Relaxed crystal structures

ZrCu4P3 (R-3m), relaxed in r2SCAN:
{"group": "R-3m", "cell": {"a": 3.817, "c": 27.932}, "sites": [["Zr", "3a", 0, 0, 0], ["Cu", "6c", 0, 0, 0.413], ["Cu", "6c", 0, 0, 0.1941], ["P", "3b", 0, 0, 0.5], ["P", "6c", 0, 0, 0.278]]}

Zr2Cu6P5 (R-3m), relaxed in r2SCAN:
{"group": "R-3m", "cell": {"a": 3.808, "c": 46.473}, "sites": [["Zr", "6c", 0, 0, 0.4337], ["Cu", "6c", 0, 0, 0.3167], ["Cu", "6c", 0, 0, 0.0524], ["Cu", "6c", 0, 0, 0.185], ["P", "3a", 0, 0, 0], ["P", "6c", 0, 0, 0.2663], ["P", "6c", 0, 0, 0.1337]]}

Zr3Cu8P7 (R-3m), relaxed in r2SCAN:
{"group": "R-3m", "cell": {"a": 3.806, "c": 64.937}, "sites": [["Zr", "3b", 0, 0, 0.5], ["Zr", "6c", 0, 0, 0.4051], ["Cu", "6c", 0, 0, 0.3214], ["Cu", "6c", 0, 0, 0.0375], ["Cu", "6c", 0, 0, 0.2272], ["Cu", "6c", 0, 0, 0.1324], ["P", "3a", 0, 0, 0], ["P", "6c", 0, 0, 0.2853], ["P", "6c", 0, 0, 0.0957], ["P", "6c", 0, 0, 0.1905]]}

ScCu3P2 (P-3m1), relaxed in r2SCAN:
{"group": "P-3m1", "cell": {"a": 3.881, "c": 6.387}, "sites": [["Sc", "1a", 0, 0, 0], ["Cu", "1b", 0, 0, 0.5], ["Cu", "2d", "1/3", "2/3", 0.6753], ["P", "2d", "1/3", "2/3", 0.2437]]}

Zr2Cu6P5 (I4/mmm), relaxed in r2SCAN:
{"group": "I4/mmm", "cell": {"a": 3.573, "c": 28.901}, "sites": [["Zr", "4e", 0, 0, 0.1539], ["Cu", "8g", 0, 0.5, 0.0535], ["Cu", "4d", 0, 0.5, 0.25], ["P", "2a", 0, 0, 0], ["P", "4e", 0, 0, 0.3941], ["P", "4e", 0, 0, 0.3052]]}
